Relaxed structures: amorphous Fe70Ni20Zr10

A learned potential made each cell by melting and quenching, and DFT then relaxed it at 0 K.

A cell of the glass, with its volume free (Fe70Ni20Zr10), relaxed in r2SCAN:
100
Lattice="10.8727 0 0 0 10.8727 0 0 0 10.8727" pbc="T T T"
Fe 4.218 10.288 0.043
Fe 2.808 6.231 0.16
Fe 9.954 3.735 0.321
Zr 6.997 9.845 0.44
Fe 0.401 7.802 0.522
Fe 3.208 1.855 0.552
Fe 5.335 5.487 0.559
Fe 8.973 5.933 0.84
Fe 2.614 8.89 0.976
Fe 7.52 1.643 1.111
Ni 0.788 10.664 1.098
Ni 5.449 3.173 1.181
Fe 8.984 8.201 1.2
Fe 0.604 5.426 1.324
Ni 9.878 1.624 1.377
Fe 5.204 0.865 1.668
Ni 6.547 7.208 1.742
Fe 7.797 3.904 1.938
Fe 3.215 4.629 1.937
Fe 4.226 6.996 2.143
Fe 9.326 10.372 2.14
Fe 5.152 9.321 2.243
Zr 1.179 2.77 2.314
Fe 1.894 7.077 2.434
Ni 2.784 0.151 2.478
Ni 9.883 4.568 2.921
Fe 0.76 9.161 2.942
Fe 3.897 2.475 3.004
Fe 10.233 7.146 2.98
Fe 7.048 0.072 3.095
Ni 7.684 8.72 3.078
Ni 6.277 2.367 3.336
Ni 8.005 6.131 3.265
Fe 0.312 0.571 3.46
Zr 5.593 4.906 3.503
Fe 3.229 8.768 3.521
Fe 1.219 5.261 3.66
Zr 8.874 1.997 3.904
Fe 5.642 7.715 4.176
Fe 3.47 6.425 4.42
Zr 4.55 0.248 4.456
Ni 9.255 10.091 4.484
Fe 2.974 3.954 4.574
Fe 2.201 1.671 4.735
Fe 0.209 3.373 4.897
Ni 8.585 7.741 4.948
Fe 1.795 10.162 4.969
Fe 8.817 4.539 5.104
Fe 1.483 7.756 5.071
Fe 10.516 6.184 5.179
Fe 6.781 9.561 5.191
Ni 6.667 1.23 5.37
Fe 6.731 3.545 5.591
Fe 7.018 6.16 5.693
Fe 0.09 0.708 5.892
Fe 3.792 9.073 5.883
Ni 1.82 5.367 5.974
Fe 10.335 8.769 6.159
Fe 4.747 5.508 6.416
Fe 8.434 0.276 6.473
Zr 4.372 2.698 6.547
Fe 9.595 2.519 6.749
Fe 1.469 2.788 6.822
Ni 5.505 7.866 6.843
Fe 2.922 0.476 7.002
Fe 9.086 6.524 7.048
Fe 10.634 4.71 7.104
Fe 3.026 7.249 7.057
Fe 7.83 8.71 7.081
Fe 5.712 10.606 7.134
Fe 1.52 9.383 7.386
Fe 8.007 4.25 7.474
Ni 6.942 2.005 7.569
Fe 0.575 7.034 7.58
Ni 9.874 10.235 8.036
Ni 6.983 6.412 8.126
Fe 0.577 0.978 8.247
Fe 5.758 4.251 8.371
Zr 2.488 4.979 8.375
Fe 3.946 9.348 8.405
Ni 7.606 10.588 8.767
Fe 2.665 2.311 8.925
Fe 0.232 3.359 8.949
Fe 4.663 6.568 8.947
Fe 6.157 8.706 8.986
Fe 9.118 5.173 9.314
Zr 8.805 2.027 9.397
Fe 2.283 7.837 9.403
Zr 9.229 8.019 9.352
Ni 2.513 0.064 9.547
Zr 5.406 1.399 9.568
Fe 0.656 9.638 9.772
Ni 0.42 5.838 9.854
Fe 4.148 3.911 10.159
Fe 7.141 4.044 10.415
Fe 7.049 6.788 10.389
Fe 0.684 1.627 10.547
Fe 9.55 10.553 10.592
Fe 1.788 3.848 10.781
Fe 4.784 7.971 10.869

A cell of the glass, with its volume free (Fe70Ni20Zr10), relaxed in r2SCAN:
100
Lattice="10.8552 0 0 0 10.8552 0 0 0 10.8552" pbc="T T T"
Fe 5.723 6.436 0.029
Fe 7.531 10.166 0.048
Ni 9.518 5.552 0.056
Fe 10.443 7.604 0.072
Fe 0.685 9.939 0.097
Fe 1.911 7.739 0.275
Ni 6.98 1.553 0.417
Fe 4.628 1.913 0.374
Fe 5.909 3.931 0.387
Fe 3.551 5.622 0.839
Fe 4.146 8.066 0.769
Fe 2.504 0.98 0.9
Fe 5.066 10.431 0.931
Ni 9.396 9.512 1.278
Fe 7.521 5.388 1.447
Fe 0.856 2.467 1.511
Fe 6.625 8.388 1.47
Fe 9.813 3.822 1.647
Zr 0.941 5.53 1.731
Fe 2.581 9.685 1.699
Fe 3.2 3.234 2.001
Ni 8.552 0.821 2.232
Ni 0.575 8.291 2.338
Fe 7.765 3.133 2.479
Fe 5.824 1.869 2.576
Fe 5.275 6.62 2.564
Zr 8.99 7.33 2.586
Fe 0.282 10.666 2.587
Fe 5.43 4.254 2.679
Ni 2.801 7.435 2.683
Fe 4.647 9.011 2.944
Fe 3.995 0.509 3.018
Fe 6.689 10.417 3.016
Fe 3.266 5.273 3.394
Fe 1.883 1.417 3.458
Fe 1.303 3.965 3.815
Fe 9.371 4.598 3.809
Zr 10.223 2.097 4.004
Fe 7.178 5.618 4.045
Fe 6.691 8.069 3.974
Fe 2.35 9.487 4.071
Fe 9.217 10.191 4.127
Ni 10.747 6.375 4.222
Fe 3.857 2.925 4.304
Ni 7.746 1.338 4.474
Fe 0.171 8.711 4.685
Fe 6.507 3.297 4.764
Fe 4.283 7.495 4.823
Fe 5.466 1.109 4.973
Fe 5.018 5.181 5.029
Fe 2.009 6.718 5.051
Ni 8.795 7.94 5.232
Ni 4.731 9.749 5.194
Fe 3.108 0.638 5.366
Fe 0.632 0.134 5.591
Ni 1.72 2.563 5.755
Fe 8.906 5.749 5.863
Fe 0.31 4.531 5.957
Fe 2.907 4.626 6.031
Fe 8.911 3.318 6.093
Ni 6.559 7.099 6.136
Zr 7.192 9.913 6.079
Fe 9.264 0.849 6.37
Ni 10.792 7.154 6.577
Fe 4.322 2.718 6.718
Zr 2.306 8.987 6.755
Fe 6.901 1.797 6.901
Fe 4.19 6.555 6.987
Fe 9.889 9.331 6.979
Zr 6.735 4.635 7.104
Fe 4.63 0.378 7.284
Fe 2.216 1.049 7.508
Fe 10.813 2.261 7.542
Fe 4.994 8.857 7.548
Fe 1.854 6.18 7.597
Fe 8.483 7.315 7.822
Ni 1.852 3.611 8.135
Zr 10.091 5.136 8.366
Fe 0.327 10.684 8.418
Fe 8.282 0.444 8.519
Fe 8.626 2.817 8.468
Fe 6.13 6.906 8.52
Ni 7.345 9.173 8.556
Fe 0.747 8.058 8.863
Zr 4.188 4.778 9.022
Fe 3.783 2.033 9.067
Fe 6.227 2.666 9.086
Ni 3.527 7.387 9.243
Fe 5.831 0.267 9.333
Fe 7.382 5.16 9.585
Ni 9.517 9.37 9.583
Zr 3.132 10.11 9.648
Fe 1.373 1.587 9.713
Fe 1.539 5.655 9.907
Fe 5.617 8.761 9.98
Ni 0.043 3.57 10.251
Fe 7.958 7.533 10.42
Ni 2.458 3.516 10.653
Zr 9.767 1.177 10.791
Ni 8.315 3.406 10.762

A cell of the glass, with its volume free (Fe70Ni20Zr10), relaxed in r2SCAN:
100
Lattice="10.8653 0 0 0 10.8653 0 0 0 10.8653" pbc="T T T"
Fe 6.6 0.365 0.151
Fe 9.273 5.308 0.195
Fe 6.209 4.793 0.291
Fe 2.682 10.172 0.277
Fe 3.01 7.755 0.723
Fe 0.605 6.609 0.83
Ni 4.469 0.654 1.099
Fe 9.95 2.965 1.075
Zr 3.232 5.268 1.129
Fe 8.688 0.786 1.214
Fe 9.243 7.753 1.335
Ni 7.185 9.158 1.299
Fe 5.434 7.022 1.373
Fe 4.129 2.931 1.507
Fe 0.077 9.709 1.577
Ni 6.417 2.293 1.69
Fe 1.837 2.367 1.68
Fe 8.009 3.95 1.972
Ni 7.447 6.272 2.127
Fe 0.741 4.271 2.302
Fe 2.085 0.183 2.429
Fe 10.634 1.162 2.636
Fe 9.795 5.672 2.595
Zr 4.322 9.452 2.61
Fe 6.534 0.165 2.722
Ni 1.933 8.615 2.655
Fe 8.968 9.931 3.123
Fe 1.67 6.187 3.243
Fe 8.307 1.819 3.293
Zr 5.582 4.353 3.267
Fe 4.035 6.844 3.344
Fe 10.685 7.887 3.299
Ni 3.869 1.542 3.483
Fe 2.965 3.983 3.49
Fe 6.567 8.564 3.469
Fe 10.073 3.381 3.888
Ni 8.532 7.374 3.977
Fe 0.414 10.111 4.071
Ni 6.115 1.987 4.254
Ni 8.169 4.824 4.274
Fe 6.301 6.483 4.636
Zr 1.506 1.907 4.671
Ni 2.805 10.223 4.735
Fe 10.433 6.056 4.877
Fe 5.197 10.62 4.905
Fe 7.566 10.787 5.002
Fe 9.798 0.899 5.103
Fe 1.57 4.58 5.223
Zr 1.832 7.8 5.324
Fe 3.906 5.62 5.357
Fe 4.671 8.2 5.414
Ni 8.123 2.494 5.524
Fe 9.541 8.897 5.581
Fe 4.012 3.143 5.681
Ni 7 8.535 5.828
Fe 6.542 4.275 6.101
Ni 8.226 6.361 6.167
Fe 3.539 0.886 6.462
Fe 6.036 1.78 6.534
Zr 9.947 4.078 6.585
Zr 0.811 10.454 6.694
Ni 5.808 6.326 7.049
Ni 1.487 5.791 7.14
Fe 3.479 9.488 7.101
Ni 8.356 0.18 7.217
Fe 10.216 7.067 7.221
Fe 5.94 10.265 7.168
Fe 3.534 7.095 7.451
Fe 3.873 4.768 7.626
Ni 10.38 1.544 7.719
Fe 8.136 8.216 7.811
Ni 8.09 2.76 7.878
Zr 1.711 3.007 7.986
Fe 1.276 8.124 8.127
Ni 4.172 2.151 8.27
Fe 5.581 8.267 8.371
Fe 5.92 3.739 8.461
Fe 9.957 9.75 8.538
Zr 7.908 5.48 8.676
Fe 2.264 0.026 8.766
Fe 6.563 1.221 8.761
Fe 0.017 5.523 9.036
Fe 4.616 10.77 9.311
Fe 9.963 3.35 9.373
Fe 3.28 8.564 9.37
Fe 7.255 9.736 9.351
Fe 8.816 1.02 9.545
Fe 2.302 6.162 9.507
Fe 4.855 6.376 9.725
Fe 9.656 7.522 9.71
Ni 3.685 4.051 9.828
Fe 0.847 8.778 10.328
Fe 2.915 1.815 10.399
Fe 5.32 2.415 10.41
Zr 0.369 0.929 10.518
Fe 7.738 2.956 10.471
Fe 7.234 7.355 10.529
Fe 1.109 3.966 10.651
Fe 5.164 8.96 10.815
Fe 9.162 9.699 10.801

A cell of the glass, with its volume free (Fe70Ni20Zr10), relaxed in r2SCAN:
100
Lattice="10.8638 0 0 0 10.8638 0 0 0 10.8638" pbc="T T T"
Fe 9.649 6.479 0.065
Fe 2.954 7.219 0.083
Ni 6.67 8.738 0.337
Fe 3.112 3.183 0.437
Fe 10.437 10.726 0.431
Fe 7.866 4.693 0.454
Fe 8.959 8.751 0.581
Fe 4.391 9.003 0.585
Fe 5.344 6.594 0.728
Fe 5.812 0.057 0.824
Fe 2.079 9.659 0.842
Fe 9.485 2.128 1.124
Fe 5.322 4.104 1.133
Fe 6.963 2.215 1.197
Ni 3.088 5.43 1.477
Fe 0.838 6.436 1.587
Ni 7.601 6.821 1.609
Fe 4.559 1.816 1.77
Ni 8.015 10.631 1.828
Ni 0.995 4.014 1.938
Zr 1.638 1.3 2.04
Fe 0.133 8.901 2.032
Fe 3.832 10.404 2.335
Fe 9.546 5.446 2.503
Ni 2.983 7.843 2.511
Ni 7.291 4.426 2.632
Fe 3.439 3.543 2.833
Fe 10.091 0.154 2.982
Zr 6.166 8.774 2.955
Fe 8.971 8.247 3.142
Ni 6.079 0.59 3.242
Fe 8.084 1.863 3.276
Fe 10.357 2.707 3.43
Zr 4.893 5.84 3.373
Ni 1.799 9.832 3.528
Fe 5.752 3.048 3.726
Ni 0.538 7.347 3.766
Fe 2.268 5.613 3.88
Fe 7.4 6.412 4.047
Fe 1.677 3.142 4.278
Fe 8.005 10.405 4.299
Zr 3.803 1.144 4.514
Fe 0.1 4.947 4.537
Ni 4.144 9.349 4.48
Fe 0.917 0.937 4.724
Zr 8.358 3.924 5.018
Fe 9.47 6.682 5.096
Fe 2.431 7.984 5.112
Fe 3.731 3.823 5.196
Fe 9.429 1.173 5.255
Zr 10.533 9.395 5.356
Fe 5.563 7.449 5.514
Fe 7.817 8.383 5.49
Fe 7.034 1.539 5.621
Ni 5.823 4.779 5.668
Fe 5.944 10.159 5.842
Fe 3.59 6.057 5.943
Ni 2.326 10.33 5.918
Fe 10.829 2.931 5.964
Fe 0.756 6.809 6.311
Ni 5.099 2.322 6.517
Fe 2.241 2.244 6.598
Fe 1.69 4.604 6.593
Fe 7.529 6.101 6.715
Fe 9.902 4.995 6.882
Fe 8.288 10.435 6.919
Fe 4.073 8.718 7.102
Fe 0.315 0.814 7.243
Fe 8.892 2.266 7.445
Fe 6.85 3.644 7.572
Fe 6.523 8.36 7.554
Fe 4.128 4.094 7.678
Ni 5.308 6.169 7.688
Fe 1.333 9.219 7.656
Zr 9.377 7.661 7.847
Zr 3.734 0.6 7.895
Fe 6.736 1.062 8.152
Zr 2.619 6.669 8.299
Fe 0.332 3.301 8.423
Ni 0.163 5.75 8.769
Fe 9.965 10.275 8.8
Fe 8.66 4.952 8.883
Ni 2.636 2.903 9.012
Fe 7.803 9.32 9.199
Fe 5.495 10.151 9.341
Fe 3.073 9.228 9.388
Ni 9.936 1.615 9.542
Fe 5.076 7.646 9.466
Fe 1.374 0.223 9.573
Fe 6.21 4.938 9.557
Fe 7.868 2.831 9.774
Ni 7.493 6.899 9.849
Fe 5.325 2.323 9.91
Ni 3.958 5.059 9.98
Zr 0.566 8.253 10.113
Fe 7.863 0.471 10.353
Fe 1.567 4.99 10.419
Fe 3.54 0.605 10.725
Fe 0.916 2.388 10.675
Fe 10.199 4.209 10.839
